Relaxed surfaces of ScBr (R-3m)

Miller indices refer to the conventional cell with roughly a = 3.6 Å, c = 27.9 Å. A slab's termination, or an adsorbate's site, needn't be the most stable one. Unless it was free, the lattice is the bulk crystal's, which may come from another functional.

A (0001) slab (4 Br and 4 Sc atoms, net moment 3.3 μB), relaxed in r2SCAN+rVV10:
8
Lattice="3.5751 0 0 -1.7875 3.0961 0 0 0 30.2536" pbc="T T F"
Br 0 0 7.45
Sc 0 2.064 9.229
Sc 1.788 1.032 11.718
Br 0 0 13.497
Br 0 2.064 16.757
Sc 1.788 1.032 18.536
Sc 0 0 21.024
Br 0 2.064 22.804

A (01-12) slab (8 Br and 8 Sc atoms, net moment 4 μB), relaxed in r2SCAN+rVV10:
16
Lattice="3.5751 0 0 0 9.5327 0 0 0 25.6813" pbc="T T F"
Br 0 4.299 6.537
Sc 1.788 2.823 7.969
Br 1.788 0.441 9.011
Sc 0 4.798 9.351
Br 1.788 6.519 10.358
Sc 0 1.999 10.59
Sc 1.788 4.204 12.106
Br 0 9.3 12.176
Br 0 5.743 13.505
Sc 1.788 1.306 13.575
Sc 0 3.511 15.091
Br 1.788 8.525 15.323
Sc 0 0.713 16.33
Br 1.788 5.069 16.67
Sc 1.788 2.688 17.712
Br 0 1.212 19.145

A (21-37) slab (20 Br and 20 Sc atoms, net moment 2.7 μB), relaxed in r2SCAN+rVV10:
40
Lattice="9.4588 0 0 -4.7294 9.6989 0 0 0 25.5855" pbc="T T F"
Br 7.937 1.019 7.418
Br 6.419 4.615 7.512
Br 3.346 2.235 7.589
Sc 2.589 4.755 7.895
Sc 0.606 2.372 8.2
Br 1.359 7.002 8.248
Sc -0.565 5.125 8.918
Sc 6.887 2.684 9.297
Br -2.076 7.32 9.523
Sc 5.351 5.466 10.006
Br 1.411 1.048 10.327
Sc 3.375 3.024 10.396
Br 4.004 7.628 10.741
Sc 1.993 5.755 10.943
Sc 0.033 3.316 11.291
Br 7.439 1.367 11.431
Sc -1.373 6.088 11.942
Br 0.662 7.931 11.88
Sc 6.044 3.637 12.403
Br 4.073 1.734 12.594
Br -2.722 8.294 12.991
Sc 4.766 6.392 13.183
Sc 2.724 3.94 13.643
Br 0.689 2.098 13.705
Br 3.371 8.662 14.154
Sc 1.318 6.712 14.294
Sc -0.641 4.274 14.642
Br 6.806 2.4 14.844
Sc -2.024 7.005 15.189
Br -0.059 8.98 15.259
Sc 5.459 4.562 15.58
Br 3.427 2.708 16.063
Sc 3.923 7.345 16.289
Sc 1.916 4.903 16.667
Br -0.008 3.026 17.337
Sc 0.745 7.657 17.386
Sc -1.238 5.273 17.691
Br -1.995 7.794 17.997
Br 4.391 5.413 18.073
Br 2.873 9.009 18.167

A (21-31) slab (20 Br and 20 Sc atoms, net moment 2.6 μB), relaxed in r2SCAN+rVV10:
40
Lattice="9.4588 0 0 2.0269 9.3148 0 0 0 26.3387" pbc="T T F"
Br 7.256 2.293 6.984
Br 2.672 3.426 7.438
Br 5.735 5.753 7.945
Sc 9.386 3.414 8.07
Sc 1.911 5.791 8.348
Sc 6.206 3.449 9.214
Br 10.121 7.869 9.228
Sc 8.202 5.91 9.435
Br 0.755 1.591 9.792
Sc 2.696 3.513 10.367
Sc 4.663 5.978 10.573
Br 6.683 7.887 10.552
Br 6.77 1.653 10.961
Sc 8.82 3.585 11.297
Sc 10.768 6.033 11.549
Br 3.319 7.887 11.831
Br 3.397 1.738 12.191
Sc 5.369 3.633 12.455
Sc 7.411 6.124 12.605
Br 9.447 7.917 12.999
Br 9.471 1.838 13.34
Sc 2.047 3.632 13.734
Sc 4.09 6.123 13.884
Br 6.061 8.018 14.147
Br 6.139 1.869 14.507
Sc 8.15 3.723 14.79
Sc 10.098 6.171 15.042
Br 2.688 8.103 15.377
Br 2.776 1.869 15.787
Sc 4.795 3.778 15.766
Sc 6.763 6.243 15.972
Br 8.704 8.165 16.547
Sc 1.256 3.846 16.904
Br 8.797 1.887 17.111
Sc 3.252 6.307 17.125
Sc 7.548 3.965 17.991
Sc 9.531 6.342 18.268
Br 3.724 4.003 18.393
Br 6.787 6.33 18.901
Br 2.203 7.463 19.355

A (21-34) slab (20 Br and 20 Sc atoms, net moment 2.7 μB), relaxed in r2SCAN+rVV10:
40
Lattice="9.4588 0 0 -1.3513 9.4365 0 0 0 25.4412" pbc="T T F"
Br 1.171 1.947 6.92
Br 6.056 3.11 7.239
Br -0.346 5.506 7.425
Sc 5.299 5.582 7.82
Sc 3.307 3.191 7.854
Br 4.068 7.777 8.409
Sc 2.134 5.851 8.879
Sc 0.125 3.385 8.978
Br 0.618 7.951 9.738
Br 4.115 1.628 9.815
Sc 8.049 6.062 10.003
Sc 6.075 3.589 10.117
Br 0.681 1.833 10.946
Sc 2.736 3.784 11.028
Sc 4.694 6.241 10.965
Br 6.699 8.13 10.979
Sc 1.331 6.463 11.997
Br 6.775 2.059 12.155
Sc 8.746 3.973 12.175
Br 3.37 8.286 12.163
Br 3.386 2.311 13.278
Sc 7.469 6.625 13.266
Br -0.018 8.538 13.287
Sc 5.425 4.134 13.445
Sc 4.021 6.813 14.413
Br 0.057 2.468 14.463
Sc 2.062 4.357 14.476
Br 6.075 8.764 14.496
Sc 0.681 7.009 15.324
Sc 8.166 4.535 15.438
Br 2.641 8.97 15.627
Br 6.138 2.647 15.703
Sc 6.631 7.212 16.464
Sc 4.623 4.746 16.563
Br 2.688 2.82 17.032
Sc 1.457 5.016 17.622
Sc 3.449 7.406 17.587
Br 7.103 5.091 18.017
Br 0.7 7.488 18.202
Br 5.585 8.65 18.521

A (31-45) slab (26 Br and 26 Sc atoms, net moment 6 μB), relaxed in r2SCAN+rVV10:
52
Lattice="9.5327 0 0 2.0111 12.7323 0 0 0 26.0038" pbc="T T F"
Br 6.87 8.624 7.384
Br 3.423 2.524 7.815
Br 3.745 11.086 7.888
Sc 4.097 5.304 8.24
Br 7.635 12.262 8.258
Sc 6.024 3.013 8.361
Br 8.382 4.039 8.83
Sc 4.706 8.767 8.888
Sc 6.82 6.317 9.031
Sc 5.385 12.151 9.734
Br 9.165 7.555 9.799
Sc 7.649 9.808 9.834
Br 2.336 5.071 10.16
Sc 3.986 2.873 10.647
Br 9.825 11.097 10.742
Sc 6.17 0.625 10.795
Br 3.103 8.552 10.894
Sc 4.695 6.288 11.238
Sc 6.818 3.963 11.399
Br 8.391 1.717 11.722
Br 3.765 11.969 11.735
Sc 5.467 9.695 11.968
Sc 7.571 7.345 12.088
Br 9.052 5.078 12.486
Br 2.37 2.637 12.737
Sc 3.96 0.443 12.979
Sc 8.254 10.678 13.024
Br 9.844 8.484 13.267
Br 3.163 6.043 13.518
Sc 4.643 3.776 13.916
Sc 6.748 1.426 14.036
Br 3.823 9.404 14.282
Br 10.46 11.884 14.269
Sc 5.397 7.158 14.605
Sc 7.52 4.833 14.766
Br 9.111 2.568 15.11
Sc 6.045 10.496 15.209
Br 2.39 0.024 15.261
Sc 8.229 8.248 15.357
Br 9.879 6.049 15.844
Sc 4.566 1.313 16.169
Br 3.049 3.565 16.205
Sc 8.841 11.702 16.27
Sc 5.395 4.804 16.973
Sc 7.508 2.354 17.116
Br 3.833 7.082 17.174
Sc 6.19 8.108 17.643
Br 6.591 11.591 17.746
Sc 8.117 5.816 17.764
Br 8.469 0.034 18.115
Br 8.791 8.596 18.189
Br 5.344 2.497 18.62

A (31-45) slab (26 Br and 26 Sc atoms, net moment 7.2 μB), relaxed in r2SCAN+rVV10 with the first 20 atoms held:
52
Lattice="9.5327 0 0 2.0111 12.7323 0 0 0 25.6381" pbc="T T F"
Br 9.729 11.011 10.845
Br 3.155 8.536 10.915
Sc 4.669 6.289 11.211
Sc 6.875 3.933 11.398
Br 8.389 1.686 11.694
Br 3.826 11.944 11.764
Sc 5.339 9.697 12.059
Sc 7.545 7.341 12.247
Br 9.059 5.094 12.542
Br 2.485 2.619 12.613
Sc 3.999 0.372 12.908
Sc 8.216 10.748 13.096
Br 9.729 8.502 13.391
Br 3.155 6.027 13.461
Sc 4.669 3.78 13.757
Sc 6.875 1.424 13.944
Br 10.4 11.909 14.24
Br 3.826 9.434 14.31
Sc 5.339 7.187 14.606
Sc 7.545 4.831 14.793
Br 3.152 7.531 6.881
Br 6.897 8.571 7.435
Br 3.634 2.695 7.692
Br 3.698 11.173 7.929
Sc 4.084 5.436 8.085
Sc 6.191 3.131 8.274
Br 7.631 12.15 8.255
Sc 4.659 8.76 8.823
Br 8.508 4.102 8.884
Sc 6.846 6.324 9.101
Sc 5.391 12.099 9.712
Br 9.145 7.56 9.936
Sc 7.563 9.756 9.921
Br 2.392 5.064 10.072
Sc 4.079 2.884 10.546
Sc 6.185 0.6 10.716
Br 9.153 2.581 15.112
Br 2.399 0.052 15.213
Sc 6.026 10.53 15.317
Sc 8.153 8.262 15.501
Sc 4.639 1.359 16.015
Br 9.826 6.063 15.972
Br 3.059 3.505 16.23
Sc 8.829 11.799 16.304
Sc 5.369 4.734 16.865
Sc 7.439 2.36 17.062
Br 3.7 7.003 17.116
Sc 6.033 7.938 17.719
Br 6.601 11.796 17.766
Sc 8.016 5.671 17.851
Br 8.437 0.103 18.17
Br 8.547 8.441 18.41
